Relaxed structures: Fm-3m ZrO2(111) on P63/mmc GaS(0001)

1 cell of ZrO2(111) on 1 of GaS(0001), with [1-10] along [11-20]; the film is strained by −0.4% and −0.4% in the plane and +0.6% along its normal. The learned potential PET-MAD placed the film on the substrate, for up to three pairs of terminations. DFT then relaxed up to 6 Å on each side of the interface, with the rest of the substrate held and the rest of the film rigid, and the same atoms of each slab alone.

The strained slab of Fm-3m ZrO2(111) alone (14 O and 7 Zr atoms), relaxed in r2SCAN+rVV10:
21
Lattice="3.5784 0 0 -1.7892 3.099 0 0 0 33.6" pbc="T T F"
O 1.791 3.091 7.199
Zr 0.001 2.058 7.994
O 1.791 1.025 8.736
O 0.001 2.059 10.146
Zr 1.79 1.026 10.893
O 1.79 3.092 11.633
O 1.79 1.027 13.108
Zr 1.79 3.093 13.848
O 0.001 2.06 14.589
O 1.79 3.093 16.058
Zr 0.001 2.06 16.799
O 1.79 1.027 17.54
O 0.001 2.06 19.008
Zr 1.79 1.027 19.749
O 1.79 3.093 20.49
O 1.791 1.025 21.958
Zr 1.786 3.091 22.694
O 0.002 2.058 23.445
O 1.792 3.091 24.855
Zr 0 2.052 25.601
O 1.793 1.027 26.403
